Relaxed surfaces of Ti2FeRu3Rh2B2 (Pbam)

Miller indices refer to the conventional cell with roughly a = 9.1 Å, b = 9.1 Å, c = 3.0 Å. A slab's termination, or an adsorbate's site, needn't be the most stable one. Unless it was free, the lattice is the bulk crystal's, which may come from another functional.

A (110) slab (8 B, 4 Fe, 8 Rh, 12 Ru and 8 Ti atoms, net moment 1 μB), relaxed in r2SCAN with the first 20 atoms held:
40
Lattice="2.9781 0 0 0 12.9265 0 0 0 26.7244" pbc="T T F"
Fe 0 0.048 6.094
Fe 0 6.537 6.1
Rh 1.489 4.766 7.144
Ru 1.489 1.756 7.181
Ti 0 9.665 7.332
B 0 3.25 7.61
Ru 1.489 7.494 7.858
Rh 1.489 11.97 7.852
Ti 0 1.081 9.329
Ru 1.489 3.312 9.34
B 0 8.105 9.309
Ti 0 5.492 9.376
Ru 1.489 9.757 9.378
B 0 11.405 9.356
Rh 1.489 7.445 10.704
Ru 1.489 12.121 10.698
B 0 3.364 10.937
Rh 1.489 1.945 11.65
Ti 0 9.814 11.586
Ru 1.489 4.699 11.671
Fe 0 0.123 12.579
Fe 0 6.56 12.567
Ru 1.489 8.444 13.387
Rh 1.489 11.2 13.43
Ti 0 3.308 13.509
B 0 9.785 14.175
Ru 1.489 1.053 14.429
Rh 1.489 5.715 14.427
Ru 1.489 3.406 15.748
Ti 0 7.652 15.728
Ru 1.489 9.819 15.734
Ti 0 12.059 15.808
B 0 1.729 15.864
B 0 5.09 15.906
Rh 1.489 1.098 17.229
Ru 1.489 5.743 17.231
B 0 9.91 17.497
Ti 0 3.494 17.762
Ru 1.489 11.429 17.822
Rh 1.489 8.357 17.867

A (110) slab (8 B, 4 Fe, 8 Rh, 12 Ru and 8 Ti atoms, net moment 1 μB), relaxed in r2SCAN with the first 20 atoms held:
40
Lattice="2.9781 0 0 0 12.9265 0 0 0 26.7244" pbc="T T F"
Rh 1.489 8.345 6.348
Ru 1.489 11.428 6.383
Ti 0 3.481 6.475
B 0 9.908 6.722
Rh 1.489 1.09 7.008
Ru 1.489 5.732 7.012
B 0 5.079 8.34
B 0 1.711 8.385
Ti 0 12.051 8.409
Ru 1.489 3.391 8.49
Ti 0 7.649 8.487
Ru 1.489 9.821 8.471
Ru 1.489 1.025 9.816
Rh 1.489 5.7 9.822
B 0 9.782 10.055
Ti 0 3.332 10.704
Ru 1.489 8.446 10.789
Rh 1.489 11.2 10.768
Fe 0 0.109 11.671
Fe 0 6.573 11.671
Ru 1.489 4.702 12.529
Rh 1.489 1.944 12.561
Ti 0 9.824 12.587
B 0 3.358 13.283
Rh 1.489 7.393 13.566
Ru 1.489 12.147 13.568
Ru 1.489 9.748 14.827
Ti 0 1.076 14.898
Ru 1.489 3.312 14.876
Ti 0 5.483 14.854
B 0 8.101 14.927
B 0 11.389 14.878
Ru 1.489 7.5 16.386
Rh 1.489 11.952 16.389
B 0 3.247 16.608
Ti 0 9.66 16.887
Ru 1.489 1.755 17.041
Rh 1.489 4.761 17.081
Fe 0 0.049 18.131
Fe 0 6.528 18.134

A (110) slab with H added as an adsorbate (24 B, 12 Fe, 1 H, 24 Rh, 36 Ru and 24 Ti atoms, net moment 3.7 μB), relaxed in r2SCAN with the first 60 atoms held:
121
Lattice="8.9342 0 0 0 12.9265 0 0 0 26.7244" pbc="T T F"
Fe 0 0.048 6.094
Fe 2.978 0.048 6.094
Fe 5.956 0.048 6.094
Fe 0 6.537 6.1
Fe 2.978 6.537 6.1
Fe 5.956 6.537 6.1
Rh 1.489 4.766 7.144
Rh 4.467 4.766 7.144
Rh 7.445 4.766 7.144
Ru 1.489 1.756 7.181
Ru 4.467 1.756 7.181
Ru 7.445 1.756 7.181
Ti 0 9.665 7.332
Ti 2.978 9.665 7.332
Ti 5.956 9.665 7.332
B 0 3.25 7.61
B 2.978 3.25 7.61
B 5.956 3.25 7.61
Ru 1.489 7.494 7.858
Ru 4.467 7.494 7.858
Ru 7.445 7.494 7.858
Rh 1.489 11.97 7.852
Rh 4.467 11.97 7.852
Rh 7.445 11.97 7.852
Ti 0 1.081 9.329
Ti 2.978 1.081 9.329
Ti 5.956 1.081 9.329
Ru 1.489 3.312 9.34
Ru 4.467 3.312 9.34
Ru 7.445 3.312 9.34
B 0 8.105 9.309
B 2.978 8.105 9.309
B 5.956 8.105 9.309
Ti 0 5.492 9.376
Ti 2.978 5.492 9.376
Ti 5.956 5.492 9.376
Ru 1.489 9.757 9.378
Ru 4.467 9.757 9.378
Ru 7.445 9.757 9.378
B 0 11.405 9.356
B 2.978 11.405 9.356
B 5.956 11.405 9.356
Rh 1.489 7.445 10.704
Rh 4.467 7.445 10.704
Rh 7.445 7.445 10.704
Ru 1.489 12.121 10.698
Ru 4.467 12.121 10.698
Ru 7.445 12.121 10.698
B 0 3.364 10.937
B 2.978 3.364 10.937
B 5.956 3.364 10.937
Rh 1.489 1.945 11.65
Rh 4.467 1.945 11.65
Rh 7.445 1.945 11.65
Ti 0 9.814 11.586
Ti 2.978 9.814 11.586
Ti 5.956 9.814 11.586
Ru 1.489 4.699 11.671
Ru 4.467 4.699 11.671
Ru 7.445 4.699 11.671
Fe 0 0.123 12.575
Fe 2.978 0.123 12.575
Fe 5.956 0.123 12.576
Fe 0 6.56 12.565
Fe 2.978 6.56 12.565
Fe 5.956 6.56 12.564
Ru 1.489 8.444 13.391
Ru 4.467 8.443 13.391
Ru 7.446 8.443 13.391
Rh 1.489 11.2 13.429
Rh 4.467 11.202 13.431
Rh 7.445 11.202 13.431
Ti 0.001 3.314 13.505
Ti 2.977 3.314 13.505
Ti 5.956 3.308 13.501
B 0 9.785 14.174
B 2.978 9.785 14.174
B 5.956 9.786 14.173
Ru 1.489 1.044 14.426
Ru 4.467 1.051 14.43
Ru 7.445 1.051 14.43
Rh 1.489 5.725 14.437
Rh 4.469 5.709 14.426
Rh 7.444 5.709 14.426
Ru 1.489 3.401 15.736
Ti 0.005 7.651 15.721
Ti 2.973 7.651 15.721
Ti 5.956 7.654 15.703
Ru 1.489 9.825 15.738
Ru 4.468 9.825 15.738
Ru 7.444 9.825 15.738
Ru 4.465 3.407 15.754
Ru 7.448 3.407 15.754
Ti 0.001 12.059 15.786
Ti 2.978 12.059 15.786
Ti 5.956 12.055 15.79
B 0.002 1.728 15.858
B 2.976 1.728 15.858
B 5.956 1.728 15.861
B 2.979 5.087 15.902
B 5.956 5.089 15.911
B 8.933 5.087 15.902
Rh 1.489 1.102 17.237
Rh 4.463 1.097 17.234
Rh 7.449 1.097 17.234
Ru 4.469 5.76 17.225
Ru 7.443 5.76 17.225
Ru 1.489 5.693 17.254
B 0.001 9.928 17.495
B 2.978 9.928 17.495
B 5.956 9.93 17.495
Ti 0.004 3.468 17.769
Ti 2.974 3.468 17.769
Ti 5.956 3.467 17.756
Ru 1.489 11.443 17.829
Ru 4.467 11.441 17.832
Ru 7.446 11.441 17.832
Rh 1.489 8.361 17.862
Rh 4.47 8.358 17.87
Rh 7.442 8.358 17.87
H 1.489 4.658 18.706

A (110) slab with H added as an adsorbate (24 B, 12 Fe, 1 H, 24 Rh, 36 Ru and 24 Ti atoms, net moment 3.3 μB), relaxed in r2SCAN with the first 60 atoms held:
121
Lattice="8.9342 0 0 0 12.9265 0 0 0 26.7244" pbc="T T F"
Fe 0 0.048 6.094
Fe 2.978 0.048 6.094
Fe 5.956 0.048 6.094
Fe 0 6.537 6.1
Fe 2.978 6.537 6.1
Fe 5.956 6.537 6.1
Rh 1.489 4.766 7.144
Rh 4.467 4.766 7.144
Rh 7.445 4.766 7.144
Ru 1.489 1.756 7.181
Ru 4.467 1.756 7.181
Ru 7.445 1.756 7.181
Ti 0 9.665 7.332
Ti 2.978 9.665 7.332
Ti 5.956 9.665 7.332
B 0 3.25 7.61
B 2.978 3.25 7.61
B 5.956 3.25 7.61
Ru 1.489 7.494 7.858
Ru 4.467 7.494 7.858
Ru 7.445 7.494 7.858
Rh 1.489 11.97 7.852
Rh 4.467 11.97 7.852
Rh 7.445 11.97 7.852
Ti 0 1.081 9.329
Ti 2.978 1.081 9.329
Ti 5.956 1.081 9.329
Ru 1.489 3.312 9.34
Ru 4.467 3.312 9.34
Ru 7.445 3.312 9.34
B 0 8.105 9.309
B 2.978 8.105 9.309
B 5.956 8.105 9.309
Ti 0 5.492 9.376
Ti 2.978 5.492 9.376
Ti 5.956 5.492 9.376
Ru 1.489 9.757 9.378
Ru 4.467 9.757 9.378
Ru 7.445 9.757 9.378
B 0 11.405 9.356
B 2.978 11.405 9.356
B 5.956 11.405 9.356
Rh 1.489 7.445 10.704
Rh 4.467 7.445 10.704
Rh 7.445 7.445 10.704
Ru 1.489 12.121 10.698
Ru 4.467 12.121 10.698
Ru 7.445 12.121 10.698
B 0 3.364 10.937
B 2.978 3.364 10.937
B 5.956 3.364 10.937
Rh 1.489 1.945 11.65
Rh 4.467 1.945 11.65
Rh 7.445 1.945 11.65
Ti 0 9.814 11.586
Ti 2.978 9.814 11.586
Ti 5.956 9.814 11.586
Ru 1.489 4.699 11.671
Ru 4.467 4.699 11.671
Ru 7.445 4.699 11.671
Fe 0 0.123 12.576
Fe 2.978 0.122 12.575
Fe 5.956 0.122 12.575
Fe 0 6.558 12.565
Fe 2.98 6.557 12.568
Fe 5.954 6.557 12.568
Ru 1.491 8.441 13.39
Ru 4.467 8.439 13.394
Ru 7.444 8.441 13.39
Rh 1.489 11.2 13.43
Rh 4.467 11.199 13.426
Rh 7.445 11.2 13.43
Ti 0 3.316 13.501
Ti 2.979 3.305 13.504
Ti 5.956 3.305 13.504
B 0 9.786 14.171
B 2.978 9.784 14.173
B 5.956 9.784 14.173
Ru 4.467 1.048 14.428
Ru 1.49 1.051 14.428
Ru 7.444 1.051 14.428
Rh 1.49 5.715 14.429
Rh 4.467 5.725 14.447
Rh 7.445 5.714 14.429
Ru 4.467 3.408 15.748
Ti 0 7.654 15.695
Ti 2.983 7.658 15.72
Ti 5.951 7.658 15.72
Ru 1.489 9.821 15.736
Ru 4.467 9.826 15.736
Ru 7.445 9.821 15.736
Ru 1.492 3.405 15.75
Ru 7.442 3.405 15.75
Ti 0 12.057 15.789
Ti 2.977 12.06 15.787
Ti 5.957 12.06 15.787
B 0 1.726 15.855
B 2.982 1.73 15.864
B 5.952 1.73 15.864
B 0 5.083 15.913
B 2.965 5.088 15.913
B 5.969 5.088 15.914
Rh 1.49 1.089 17.227
Rh 4.467 1.085 17.234
Rh 7.445 1.089 17.227
Ru 1.474 5.758 17.234
Ru 7.461 5.758 17.234
Ru 4.467 5.713 17.269
B 0 9.915 17.49
B 2.97 9.915 17.501
B 5.965 9.915 17.502
Ti 0 3.438 17.758
Ti 2.979 3.489 17.761
Ti 5.956 3.488 17.761
Ru 1.488 11.433 17.828
Ru 4.467 11.429 17.815
Ru 7.447 11.433 17.828
Rh 1.48 8.354 17.872
Rh 4.467 8.361 17.891
Rh 7.455 8.354 17.872
H 4.469 6.716 18.696

A (110) slab with H added as an adsorbate (24 B, 12 Fe, 1 H, 24 Rh, 36 Ru and 24 Ti atoms, net moment 3.7 μB), relaxed in r2SCAN with the first 60 atoms held:
121
Lattice="8.9342 0 0 0 12.9265 0 0 0 26.7244" pbc="T T F"
Fe 0 0.048 6.094
Fe 2.978 0.048 6.094
Fe 5.956 0.048 6.094
Fe 0 6.537 6.1
Fe 2.978 6.537 6.1
Fe 5.956 6.537 6.1
Rh 1.489 4.766 7.144
Rh 4.467 4.766 7.144
Rh 7.445 4.766 7.144
Ru 1.489 1.756 7.181
Ru 4.467 1.756 7.181
Ru 7.445 1.756 7.181
Ti 0 9.665 7.332
Ti 2.978 9.665 7.332
Ti 5.956 9.665 7.332
B 0 3.25 7.61
B 2.978 3.25 7.61
B 5.956 3.25 7.61
Ru 1.489 7.494 7.858
Ru 4.467 7.494 7.858
Ru 7.445 7.494 7.858
Rh 1.489 11.97 7.852
Rh 4.467 11.97 7.852
Rh 7.445 11.97 7.852
Ti 0 1.081 9.329
Ti 2.978 1.081 9.329
Ti 5.956 1.081 9.329
Ru 1.489 3.312 9.34
Ru 4.467 3.312 9.34
Ru 7.445 3.312 9.34
B 0 8.105 9.309
B 2.978 8.105 9.309
B 5.956 8.105 9.309
Ti 0 5.492 9.376
Ti 2.978 5.492 9.376
Ti 5.956 5.492 9.376
Ru 1.489 9.757 9.378
Ru 4.467 9.757 9.378
Ru 7.445 9.757 9.378
B 0 11.405 9.356
B 2.978 11.405 9.356
B 5.956 11.405 9.356
Rh 1.489 7.445 10.704
Rh 4.467 7.445 10.704
Rh 7.445 7.445 10.704
Ru 1.489 12.121 10.698
Ru 4.467 12.121 10.698
Ru 7.445 12.121 10.698
B 0 3.364 10.937
B 2.978 3.364 10.937
B 5.956 3.364 10.937
Rh 1.489 1.945 11.65
Rh 4.467 1.945 11.65
Rh 7.445 1.945 11.65
Ti 0 9.814 11.586
Ti 2.978 9.814 11.586
Ti 5.956 9.814 11.586
Ru 1.489 4.699 11.671
Ru 4.467 4.699 11.671
Ru 7.445 4.699 11.671
Fe 0.001 0.121 12.575
Fe 2.977 0.121 12.575
Fe 5.956 0.121 12.574
Fe 0 6.558 12.566
Fe 2.978 6.558 12.566
Fe 5.956 6.558 12.565
Ru 1.489 8.444 13.387
Ru 4.467 8.443 13.388
Ru 7.445 8.443 13.388
Rh 1.489 11.201 13.433
Rh 4.465 11.202 13.432
Rh 7.447 11.202 13.432
Ti 0 3.304 13.502
Ti 2.978 3.304 13.502
Ti 5.956 3.31 13.504
B 0.001 9.786 14.173
B 2.977 9.786 14.173
B 5.956 9.787 14.172
Ru 1.489 1.035 14.443
Ru 4.469 1.052 14.426
Ru 7.443 1.052 14.426
Rh 1.489 5.718 14.428
Rh 4.467 5.714 14.431
Rh 7.445 5.714 14.431
Ru 1.489 3.409 15.733
Ti 0.001 7.653 15.703
Ti 2.977 7.653 15.703
Ti 5.956 7.66 15.705
Ru 1.489 9.818 15.738
Ru 4.467 9.818 15.737
Ru 7.445 9.818 15.737
B 2.983 1.736 15.845
B 8.929 1.736 15.845
Ru 4.463 3.404 15.752
Ru 7.449 3.404 15.752
Ti 0.009 12.062 15.81
Ti 2.97 12.062 15.81
Ti 5.956 12.055 15.778
B 5.956 1.73 15.861
B 2.981 5.089 15.913
B 5.956 5.093 15.907
B 8.932 5.089 15.913
Rh 1.489 1.136 17.247
Rh 4.471 1.079 17.217
Rh 7.441 1.079 17.217
Ru 1.489 5.738 17.24
Ru 4.468 5.746 17.238
Ru 7.445 5.746 17.238
B -0.001 9.914 17.496
B 2.979 9.914 17.496
B 5.956 9.895 17.496
Ti 0.017 3.481 17.77
Ti 2.961 3.481 17.77
Ti 5.956 3.502 17.757
Ru 1.489 11.412 17.839
Ru 4.476 11.422 17.835
Ru 7.436 11.422 17.835
Rh 1.489 8.339 17.863
Rh 4.462 8.34 17.865
Rh 7.45 8.34 17.865
H 1.489 2.263 18.651

A (110) slab (24 B, 12 Fe, 24 Rh, 36 Ru and 24 Ti atoms, net moment 3.1 μB), relaxed in r2SCAN with the first 60 atoms held:
120
Lattice="8.9342 0 0 0 12.9265 0 0 0 26.7244" pbc="T T F"
Fe 0 0.048 6.094
Fe 2.978 0.048 6.094
Fe 5.956 0.048 6.094
Fe 0 6.537 6.1
Fe 2.978 6.537 6.1
Fe 5.956 6.537 6.1
Rh 1.489 4.766 7.144
Rh 4.467 4.766 7.144
Rh 7.445 4.766 7.144
Ru 1.489 1.756 7.181
Ru 4.467 1.756 7.181
Ru 7.445 1.756 7.181
Ti 0 9.665 7.332
Ti 2.978 9.665 7.332
Ti 5.956 9.665 7.332
B 0 3.25 7.61
B 2.978 3.25 7.61
B 5.956 3.25 7.61
Ru 1.489 7.494 7.858
Ru 4.467 7.494 7.858
Ru 7.445 7.494 7.858
Rh 1.489 11.97 7.852
Rh 4.467 11.97 7.852
Rh 7.445 11.97 7.852
Ti 0 1.081 9.329
Ti 2.978 1.081 9.329
Ti 5.956 1.081 9.329
Ru 1.489 3.312 9.34
Ru 4.467 3.312 9.34
Ru 7.445 3.312 9.34
B 0 8.105 9.309
B 2.978 8.105 9.309
B 5.956 8.105 9.309
Ti 0 5.492 9.376
Ti 2.978 5.492 9.376
Ti 5.956 5.492 9.376
Ru 1.489 9.757 9.378
Ru 4.467 9.757 9.378
Ru 7.445 9.757 9.378
B 0 11.405 9.356
B 2.978 11.405 9.356
B 5.956 11.405 9.356
Rh 1.489 7.445 10.704
Rh 4.467 7.445 10.704
Rh 7.445 7.445 10.704
Ru 1.489 12.121 10.698
Ru 4.467 12.121 10.698
Ru 7.445 12.121 10.698
B 0 3.364 10.937
B 2.978 3.364 10.937
B 5.956 3.364 10.937
Rh 1.489 1.945 11.65
Rh 4.467 1.945 11.65
Rh 7.445 1.945 11.65
Ti 0 9.814 11.586
Ti 2.978 9.814 11.586
Ti 5.956 9.814 11.586
Ru 1.489 4.699 11.671
Ru 4.467 4.699 11.671
Ru 7.445 4.699 11.671
Fe 0 0.122 12.576
Fe 2.978 0.122 12.576
Fe 5.956 0.123 12.576
Fe 0.001 6.559 12.564
Fe 2.977 6.559 12.564
Fe 5.956 6.559 12.565
Ru 1.489 8.443 13.389
Ru 4.467 8.443 13.389
Ru 7.446 8.443 13.389
Rh 1.489 11.201 13.432
Rh 4.468 11.201 13.432
Rh 7.445 11.201 13.432
Ti 0 3.309 13.504
Ti 2.978 3.309 13.504
Ti 5.956 3.308 13.504
B 0 9.785 14.173
B 2.978 9.785 14.173
B 5.956 9.785 14.173
Ru 4.468 1.046 14.43
Ru 7.444 1.046 14.43
Ru 1.489 1.051 14.428
Rh 1.489 5.711 14.427
Rh 4.466 5.712 14.425
Rh 7.447 5.712 14.425
Ru 4.467 3.402 15.748
Ru 7.445 3.402 15.748
Ti 0 7.652 15.704
Ti 2.978 7.652 15.704
Ti 5.956 7.652 15.707
Ru 1.489 9.821 15.738
Ru 4.467 9.82 15.738
Ru 7.445 9.82 15.738
Ru 1.489 3.403 15.751
Ti 0 12.058 15.794
Ti 2.978 12.058 15.794
Ti 5.956 12.059 15.796
B -0.001 1.729 15.86
B 2.979 1.729 15.86
B 5.956 1.729 15.862
B 0 5.087 15.906
B 2.978 5.087 15.906
B 5.956 5.088 15.902
Rh 1.489 1.088 17.228
Rh 4.467 1.089 17.229
Rh 7.445 1.089 17.229
Ru 1.489 5.746 17.233
Ru 4.467 5.746 17.23
Ru 7.445 5.746 17.23
B 0 9.913 17.496
B 2.978 9.913 17.496
B 5.956 9.915 17.495
Ti 0 3.487 17.761
Ti 2.978 3.487 17.761
Ti 5.956 3.51 17.759
Ru 1.489 11.429 17.834
Ru 4.466 11.428 17.835
Ru 7.446 11.428 17.835
Rh 1.489 8.341 17.864
Rh 4.468 8.342 17.865
Rh 7.445 8.342 17.865
